Relaxed structures from a DFT study of SiMe3(NHSiMe3) adsorbed on fluorinated monoclinic HfO2(-111), with 18.3 F per nm²

They can include metastable forms and reference structures, such as a clean host or a free molecule. Learned potentials proposed many of the starting structures, and made any amorphous part.

A slab (C6F48H19Hf36NO48Si2), relaxed in r2SCAN+rVV10 with the first 48 atoms held:
160
Lattice="11.8704 0 0 -4.9449 11.0328 0 0 0 35" pbc="T T F"
F 9.338 1.95 5.002
F 3.736 5.632 5
F -1.868 9.308 5
F 0.893 5.012 5.549
F 6.496 1.331 5.55
F 7.156 8.689 5.55
F 2.478 2.905 5.79
F 8.741 6.584 5.793
F 3.136 10.257 5.793
F -0.059 2.375 5.91
F 6.208 6.051 5.912
F 0.603 9.726 5.913
F 7.902 3.656 6.112
F 2.297 7.333 6.113
F -3.308 11.009 6.113
F 10.588 0.273 6.436
F 4.982 3.952 6.436
F -0.624 7.63 6.437
O 4.238 0.622 6.831
Hf 9.644 2.478 6.787
O -1.368 4.301 6.831
Hf 4.039 6.155 6.787
O 4.898 7.978 6.832
Hf -1.566 9.832 6.787
Hf 6.326 0.195 7.047
Hf 0.721 3.875 7.045
Hf 6.986 7.552 7.046
Hf 3.796 2.488 7.232
Hf -1.809 6.166 7.234
Hf 4.457 9.844 7.234
F 8.348 0.873 7.5
F 2.743 4.551 7.499
F -2.862 8.229 7.502
Hf 0.484 0.349 7.714
Hf 6.749 4.027 7.713
Hf 1.143 7.705 7.713
F 1.806 2.053 7.871
O 5.873 2.157 7.941
F 8.072 5.729 7.873
O 0.267 5.835 7.941
F 2.467 9.407 7.875
O 6.533 9.512 7.942
O -0.677 2.062 8.205
O 5.588 5.74 8.205
O -0.017 9.419 8.206
O 8.494 3.226 8.455
O 2.889 6.904 8.455
O -2.716 10.583 8.455
O 3.812 2.908 9.176
O -1.796 6.59 9.174
O 4.474 10.271 9.17
O 6.603 0.199 9.48
O 1.001 3.888 9.493
O 7.262 7.56 9.487
O 0.211 0.253 9.817
O 6.474 3.927 9.817
O 0.875 7.603 9.817
Hf 5.51 1.97 10.095
Hf -0.121 5.661 10.109
Hf 6.169 9.327 10.088
O 4.216 0.419 10.272
Hf -0.288 2.32 10.306
O -1.401 4.099 10.263
Hf 5.973 5.99 10.298
O 4.865 7.776 10.261
Hf 0.365 9.664 10.292
Hf 8.53 3.468 10.516
O 4.018 5.358 10.536
Hf 2.931 7.15 10.497
O -1.585 9.045 10.515
Hf -2.682 10.829 10.512
O 9.641 1.683 10.552
Hf 8.348 0.127 10.714
Hf 2.747 3.788 10.717
Hf -2.852 7.488 10.731
O 1.758 1.852 10.993
O 8.025 5.528 10.981
O 2.422 9.201 10.991
O 7.252 1.897 11.329
O -3.969 9.264 11.344
O 1.635 5.578 11.359
O 5.084 10.205 11.634
O 4.44 2.85 11.658
O -1.16 6.564 11.655
O 5.992 6.25 12.342
O 0.379 9.855 12.349
O -0.226 2.634 12.358
O 2.649 0.053 12.581
O 8.905 3.726 12.613
O 3.272 7.367 12.605
F 0.137 0.086 12.912
O 2.395 3.601 12.875
F 6.441 3.737 12.917
O -3.262 7.305 12.859
O 3.024 10.96 12.854
Hf 1.49 1.749 13.103
Hf 7.739 5.444 13.067
F 0.811 7.369 13.132
Hf 2.131 9.104 13.086
F 5.531 1.179 13.304
F 6.134 8.568 13.308
F -0.131 5.005 13.411
Hf 4.489 3.264 13.607
Hf 2.006 5.583 13.6
Hf 5.084 10.636 13.568
Hf -1.23 6.989 13.66
Hf -3.718 9.285 13.74
Hf 7.561 1.895 13.76
O 9.656 1.488 13.896
O 4.046 5.145 13.912
O -1.659 8.891 13.948
Hf -1.397 3.338 14.048
Hf -0.758 10.67 14.027
Hf 4.854 6.99 14.062
F 3.294 1.778 14.342
F -2.43 5.486 14.383
F 3.905 9.15 14.367
F 0.349 2.167 14.702
F 6.587 5.797 14.687
F 1.011 9.552 14.692
F -2.988 10.841 14.845
F 8.392 3.331 14.945
F 2.73 7.018 14.899
F 5.914 2.799 14.969
F 6.423 10.211 14.994
F 7.47 0.72 15.246
F 1.594 4.629 15.184
F 8.007 8.133 15.236
F -0.258 6.797 15.301
F 4.424 0.093 15.845
F -1.077 3.872 15.836
F 5.171 7.487 15.852
H 3.428 3.751 15.994
H 10.937 1.075 16.592
H 4.112 2.406 16.949
C 3.873 3.471 16.958
H 4.797 4.038 17.096
H 1.864 0.009 17.274
H 0.494 3.494 17.283
H 1.7 6.017 17.332
C 10.724 1.214 17.654
H 10.007 2.032 17.758
H 10.252 0.299 18.02
N 1.098 3.041 17.96
C 2.264 5.728 18.221
H 3.2 6.293 18.22
C 1.637 0.146 18.333
Si 2.568 3.888 18.265
Si 0.443 1.563 18.587
H -3.723 10.241 18.712
H 2.586 0.314 18.849
H 1.684 6.041 19.093
C 3.276 3.379 19.916
H 3.438 2.302 19.987
H 4.241 3.866 20.076
C 0.051 1.692 20.412
H -0.627 2.525 20.61
H 2.615 3.674 20.734
H 11.443 0.777 20.771
H 0.952 1.846 21.009

A slab (C6F48H19Hf36NO48Si2), relaxed in r2SCAN+rVV10 with the first 48 atoms held:
160
Lattice="11.8704 0 0 -4.9449 11.0328 0 0 0 35" pbc="T T F"
F 9.338 1.95 5.002
F 3.736 5.632 5
F -1.868 9.308 5
F 0.893 5.012 5.549
F 6.496 1.331 5.55
F 7.156 8.689 5.55
F 2.478 2.905 5.79
F 8.741 6.584 5.793
F 3.136 10.257 5.793
F -0.059 2.375 5.91
F 6.208 6.051 5.912
F 0.603 9.726 5.913
F 7.902 3.656 6.112
F 2.297 7.333 6.113
F -3.308 11.009 6.113
F 10.588 0.273 6.436
F 4.982 3.952 6.436
F -0.624 7.63 6.437
O 4.238 0.622 6.831
Hf 9.644 2.478 6.787
O -1.368 4.301 6.831
Hf 4.039 6.155 6.787
O 4.898 7.978 6.832
Hf -1.566 9.832 6.787
Hf 6.326 0.195 7.047
Hf 0.721 3.875 7.045
Hf 6.986 7.552 7.046
Hf 3.796 2.488 7.232
Hf -1.809 6.166 7.234
Hf 4.457 9.844 7.234
F 8.348 0.873 7.5
F 2.743 4.551 7.499
F -2.862 8.229 7.502
Hf 0.484 0.349 7.714
Hf 6.749 4.027 7.713
Hf 1.143 7.705 7.713
F 1.806 2.053 7.871
O 5.873 2.157 7.941
F 8.072 5.729 7.873
O 0.267 5.835 7.941
F 2.467 9.407 7.875
O 6.533 9.512 7.942
O -0.677 2.062 8.205
O 5.588 5.74 8.205
O -0.017 9.419 8.206
O 8.494 3.226 8.455
O 2.889 6.904 8.455
O -2.716 10.583 8.455
O 3.811 2.912 9.169
O -1.794 6.593 9.17
O 4.472 10.268 9.178
O 6.606 0.203 9.488
O 0.995 3.879 9.474
O 7.259 7.56 9.481
O 0.21 0.251 9.817
O 6.477 3.926 9.816
O 0.872 7.608 9.815
Hf 5.503 1.973 10.09
Hf -0.102 5.649 10.086
Hf 6.162 9.329 10.097
O 4.211 0.42 10.268
Hf -0.293 2.312 10.294
O -1.396 4.097 10.257
Hf 5.973 5.989 10.297
O 4.871 7.775 10.277
Hf 0.37 9.668 10.301
O 9.632 1.683 10.539
Hf 8.531 3.472 10.509
O 4.025 5.362 10.53
Hf 2.923 7.146 10.512
O -1.577 9.04 10.538
Hf -2.679 10.825 10.513
Hf 8.348 0.126 10.729
Hf 2.738 3.81 10.712
Hf -2.866 7.485 10.714
O 1.761 1.853 10.985
O 8.024 5.53 10.983
O 2.426 9.203 10.993
O 7.247 1.9 11.344
O 1.635 5.579 11.327
O -3.963 9.258 11.335
O 4.431 2.87 11.633
O -1.174 6.536 11.635
O 5.089 10.216 11.662
O -0.26 2.573 12.347
O 5.999 6.22 12.352
O 0.407 9.919 12.353
O 2.646 0.047 12.604
O 8.926 3.736 12.595
O 3.294 7.376 12.605
F 0.165 0.075 12.911
O 2.366 3.629 12.854
F 6.437 3.727 12.934
O -3.235 7.293 12.85
F 0.822 7.409 12.936
O 3.029 10.968 12.876
Hf 1.492 1.764 13.078
Hf 7.757 5.435 13.086
Hf 2.152 9.106 13.088
F 5.484 1.233 13.308
F -0.109 4.903 13.321
F 6.172 8.556 13.305
Hf 4.439 3.296 13.574
Hf -1.166 6.963 13.573
Hf 5.121 10.639 13.605
Hf 7.518 1.906 13.728
Hf -3.674 9.261 13.746
Hf 1.919 5.593 13.751
O 9.607 1.484 13.943
O -1.584 8.838 13.943
Hf -1.41 3.308 14.022
O 3.999 5.163 13.977
Hf 4.859 6.982 14.034
Hf -0.744 10.666 14.042
F 3.94 9.137 14.339
F 3.252 1.827 14.364
F -2.351 5.499 14.38
F 0.331 2.122 14.683
F 6.608 5.809 14.69
F 1.006 9.485 14.696
F 8.302 3.398 14.882
F 2.695 7.081 14.909
F -2.857 10.739 14.907
F 5.743 2.903 15.021
F 0.155 6.558 15.019
F 6.547 10.188 14.965
F 7.271 0.803 15.234
F 1.735 4.448 15.245
F 8.07 8.095 15.236
F 4.514 0.147 15.832
F -1.118 3.798 15.832
F 5.173 7.493 15.825
H 9.443 0.188 16.084
H 2.053 1.947 16.608
H 5.153 9.866 17.042
C 4.419 10.672 17.033
H 3.416 10.245 17.082
H -3.976 10.088 17.203
H 8.542 2.853 17.336
C 2.205 2.086 17.678
H -0.627 2.506 17.666
H 3.228 1.784 17.912
H 2.106 3.154 17.891
N -0.619 1.624 18.164
H 7.392 1.837 18.202
C 8.4 2.256 18.241
C -3.792 10.294 18.259
Si 9.691 0.917 18.38
H -2.779 9.958 18.495
Si 0.958 1.082 18.643
H 7.389 9.674 18.839
H 8.452 2.939 19.092
C 9.582 0.047 20.028
H 5.393 10.298 20.132
H 3.66 10.604 20.145
C 1.248 1.333 20.474
H 1.145 2.386 20.747
H 2.251 1.008 20.763
H 9.714 0.751 20.852
H 0.532 0.765 21.073

A slab (C6F48H19Hf36NO48Si2), relaxed in r2SCAN+rVV10 with the first 48 atoms held:
160
Lattice="11.8704 0 0 -4.9449 11.0328 0 0 0 35" pbc="T T F"
F 9.338 1.95 5.002
F 3.736 5.632 5
F -1.868 9.308 5
F 0.893 5.012 5.549
F 6.496 1.331 5.55
F 7.156 8.689 5.55
F 2.478 2.905 5.79
F 8.741 6.584 5.793
F 3.136 10.257 5.793
F -0.059 2.375 5.91
F 6.208 6.051 5.912
F 0.603 9.726 5.913
F 7.902 3.656 6.112
F 2.297 7.333 6.113
F -3.308 11.009 6.113
F 10.588 0.273 6.436
F 4.982 3.952 6.436
F -0.624 7.63 6.437
O 4.238 0.622 6.831
Hf 9.644 2.478 6.787
O -1.368 4.301 6.831
Hf 4.039 6.155 6.787
O 4.898 7.978 6.832
Hf -1.566 9.832 6.787
Hf 6.326 0.195 7.047
Hf 0.721 3.875 7.045
Hf 6.986 7.552 7.046
Hf 3.796 2.488 7.232
Hf -1.809 6.166 7.234
Hf 4.457 9.844 7.234
F 8.348 0.873 7.5
F 2.743 4.551 7.499
F -2.862 8.229 7.502
Hf 0.484 0.349 7.714
Hf 6.749 4.027 7.713
Hf 1.143 7.705 7.713
F 1.806 2.053 7.871
O 5.873 2.157 7.941
F 8.072 5.729 7.873
O 0.267 5.835 7.941
F 2.467 9.407 7.875
O 6.533 9.512 7.942
O -0.677 2.062 8.205
O 5.588 5.74 8.205
O -0.017 9.419 8.206
O 8.494 3.226 8.455
O 2.889 6.904 8.455
O -2.716 10.583 8.455
O 3.809 2.912 9.174
O -1.792 6.593 9.169
O 4.473 10.265 9.176
O 6.606 0.209 9.494
O 0.998 3.882 9.486
O 7.262 7.554 9.478
O 0.209 0.251 9.817
O 6.481 3.926 9.817
O 0.871 7.608 9.817
Hf 5.486 1.983 10.108
Hf -0.096 5.65 10.088
Hf 6.17 9.324 10.094
O 4.206 0.421 10.265
Hf -0.291 2.314 10.296
O -1.399 4.099 10.257
Hf 5.969 5.986 10.291
O 4.875 7.774 10.274
Hf 0.373 9.675 10.307
O 9.626 1.681 10.537
Hf 8.536 3.472 10.498
O 4.02 5.366 10.516
Hf 2.922 7.15 10.512
Hf -2.679 10.824 10.517
O -1.569 9.039 10.551
Hf 8.351 0.112 10.718
Hf 2.753 3.809 10.732
Hf -2.862 7.484 10.712
O 1.761 1.851 10.982
O 8.026 5.525 10.988
O 2.42 9.206 10.993
O 1.636 5.584 11.342
O -3.96 9.253 11.328
O 7.242 1.901 11.359
O -1.181 6.529 11.633
O 4.449 2.884 11.657
O 5.098 10.203 11.654
O -0.267 2.583 12.341
O 5.984 6.18 12.348
O 0.432 9.983 12.359
O 2.636 0.045 12.611
O 8.886 3.699 12.601
O 3.298 7.398 12.589
F 0.169 0.064 12.914
O 2.348 3.626 12.862
O -3.242 7.288 12.852
F 0.798 7.438 12.918
O 3.055 10.956 12.876
Hf 1.479 1.764 13.068
F 6.426 3.69 13.134
Hf 7.739 5.432 13.081
Hf 2.147 9.104 13.102
F -0.127 4.903 13.314
F 6.188 8.539 13.305
F 5.483 1.321 13.423
Hf 7.614 1.901 13.617
Hf -1.182 6.964 13.569
Hf 5.142 10.615 13.6
Hf 4.384 3.309 13.658
Hf 1.895 5.611 13.741
Hf -3.654 9.258 13.755
O 9.661 1.469 13.901
O 3.954 5.209 13.95
O -1.562 8.848 13.911
Hf -1.407 3.318 14.049
Hf 4.848 6.992 14.032
Hf -0.738 10.693 14.058
F 3.952 9.125 14.337
F 3.186 1.804 14.383
F -2.363 5.481 14.367
F 0.323 2.128 14.683
F 6.619 5.874 14.688
F 1.012 9.516 14.705
F 8.359 3.338 14.898
F 2.629 7.145 14.867
F -2.843 10.705 14.934
F 0.14 6.557 15.008
F 6.561 10.166 14.972
F 7.226 0.946 15.197
F 1.739 4.462 15.238
F 8.117 8.088 15.245
F 5.361 3.114 15.298
F -1.066 3.845 15.836
F 5.099 7.446 15.848
F 4.5 0.138 15.857
H 9.437 0.192 16.004
H 7.2 4.382 16.851
H 4.881 9.716 16.896
C 4.37 10.677 16.95
H 0.213 1.463 17.062
H 3.297 10.513 17.071
H 6.297 1.553 17.457
H 9.9 3.028 17.7
C 7.469 4.577 17.89
H 8.333 5.248 17.898
H -4.479 10.972 17.913
C -0.005 0.923 17.987
N 9.323 2.345 18.174
Si 10.028 0.777 18.281
H 6.636 5.112 18.351
C 6.45 1.753 18.519
H 0.478 1.467 18.802
Si 7.829 2.982 18.796
H 5.509 2.139 18.921
H 6.641 0.798 19.016
C 4.738 11.016 19.935
H 5.147 10.003 19.967
H 3.668 10.942 20.142
C 7.963 3.334 20.63
H 10.141 0.556 20.744
H 8.757 4.056 20.835
H 7.029 3.742 21.025
H 8.191 2.426 21.193

A slab (C6F48H19Hf36NO48Si2), relaxed in r2SCAN+rVV10 with the first 48 atoms held:
160
Lattice="11.8704 0 0 -4.9449 11.0328 0 0 0 35" pbc="T T F"
F 9.338 1.95 5.002
F 3.736 5.632 5
F -1.868 9.308 5
F 0.893 5.012 5.549
F 6.496 1.331 5.55
F 7.156 8.689 5.55
F 2.478 2.905 5.79
F 8.741 6.584 5.793
F 3.136 10.257 5.793
F -0.059 2.375 5.91
F 6.208 6.051 5.912
F 0.603 9.726 5.913
F 7.902 3.656 6.112
F 2.297 7.333 6.113
F -3.308 11.009 6.113
F 10.588 0.273 6.436
F 4.982 3.952 6.436
F -0.624 7.63 6.437
O 4.238 0.622 6.831
Hf 9.644 2.478 6.787
O -1.368 4.301 6.831
Hf 4.039 6.155 6.787
O 4.898 7.978 6.832
Hf -1.566 9.832 6.787
Hf 6.326 0.195 7.047
Hf 0.721 3.875 7.045
Hf 6.986 7.552 7.046
Hf 3.796 2.488 7.232
Hf -1.809 6.166 7.234
Hf 4.457 9.844 7.234
F 8.348 0.873 7.5
F 2.743 4.551 7.499
F -2.862 8.229 7.502
Hf 0.484 0.349 7.714
Hf 6.749 4.027 7.713
Hf 1.143 7.705 7.713
F 1.806 2.053 7.871
O 5.873 2.157 7.941
F 8.072 5.729 7.873
O 0.267 5.835 7.941
F 2.467 9.407 7.875
O 6.533 9.512 7.942
O -0.677 2.062 8.205
O 5.588 5.74 8.205
O -0.017 9.419 8.206
O 8.494 3.226 8.455
O 2.889 6.904 8.455
O -2.716 10.583 8.455
O 3.811 2.911 9.17
O -1.794 6.593 9.171
O 4.472 10.267 9.175
O 6.604 0.204 9.484
O 0.996 3.879 9.476
O 7.26 7.559 9.479
O 0.211 0.251 9.816
O 6.477 3.926 9.816
O 0.871 7.606 9.814
Hf 5.503 1.972 10.088
Hf -0.102 5.65 10.088
Hf 6.164 9.327 10.093
O 4.212 0.419 10.272
Hf -0.293 2.311 10.296
O -1.395 4.097 10.259
Hf 5.972 5.989 10.297
O 4.871 7.775 10.273
Hf 0.368 9.665 10.299
O 9.63 1.684 10.535
Hf 8.531 3.473 10.51
O 4.025 5.361 10.533
Hf 2.924 7.146 10.513
O -1.579 9.04 10.536
Hf -2.68 10.825 10.515
Hf 8.346 0.128 10.721
Hf 2.735 3.81 10.713
Hf -2.868 7.487 10.717
O 1.76 1.852 10.988
O 8.023 5.533 10.982
O 2.421 9.202 10.989
O 7.246 1.902 11.342
O 1.638 5.579 11.329
O -3.965 9.259 11.333
O 4.428 2.869 11.633
O -1.174 6.54 11.639
O 5.093 10.217 11.651
O -0.261 2.56 12.349
O 6 6.226 12.352
O 0.395 9.895 12.355
O 2.651 0.052 12.61
O 8.927 3.743 12.588
O 3.311 7.398 12.61
F 0.169 0.056 12.937
O 2.366 3.622 12.857
F 6.434 3.731 12.928
O -3.238 7.296 12.858
F 0.833 7.396 12.944
O 3.024 10.964 12.854
Hf 1.488 1.759 13.086
Hf 7.757 5.435 13.082
Hf 2.151 9.106 13.088
F 5.477 1.208 13.281
F -0.106 4.892 13.32
F 6.157 8.56 13.312
Hf 4.442 3.28 13.568
Hf -1.159 6.96 13.576
Hf 5.108 10.638 13.589
Hf 7.509 1.895 13.733
Hf 1.917 5.572 13.772
Hf -3.692 9.25 13.774
O 9.598 1.48 13.927
Hf -1.419 3.303 14.025
O 4.007 5.147 13.97
Hf 4.856 6.975 14.039
O -1.599 8.827 13.968
Hf -0.749 10.652 14.034
F 3.245 1.833 14.383
F -2.351 5.501 14.377
F 3.913 9.177 14.381
F 0.326 2.115 14.689
F 6.605 5.799 14.69
F 0.993 9.463 14.695
F 8.307 3.389 14.872
F 2.717 7.057 14.917
F -2.875 10.733 14.917
F 5.792 2.825 14.984
F 0.169 6.538 15.019
F 6.478 10.193 14.998
F 7.309 0.734 15.215
F 1.748 4.423 15.261
F 8.033 8.091 15.259
F 4.533 0.171 15.811
F -1.114 3.807 15.82
F 5.182 7.509 15.82
H 10.02 1.126 16.482
H 5.357 4.628 16.577
H 8.309 5.344 16.794
H 3.917 10.854 16.863
C 9.602 0.508 17.281
H 6.904 1.998 17.342
C 5.249 4.353 17.626
H 4.614 3.465 17.693
H 5.473 10.944 17.695
N 7.534 2.528 17.932
C 8.077 5.454 17.855
H 7.614 6.435 17.996
H 4.729 5.176 18.124
H -1.308 3.389 18.359
Si 6.931 4.084 18.413
H 9.024 5.445 18.401
Si 8.848 1.618 18.598
C 10.173 2.794 19.187
H -0.865 2.228 19.614
H 2.568 10.864 19.686
C 8.289 0.529 20.013
H 9.819 3.479 19.96
C 6.73 4.178 20.272
H 4.169 10.973 20.422
H 5.989 3.455 20.621
H 6.396 5.173 20.577
H 7.87 1.128 20.824
H 7.664 3.973 20.801
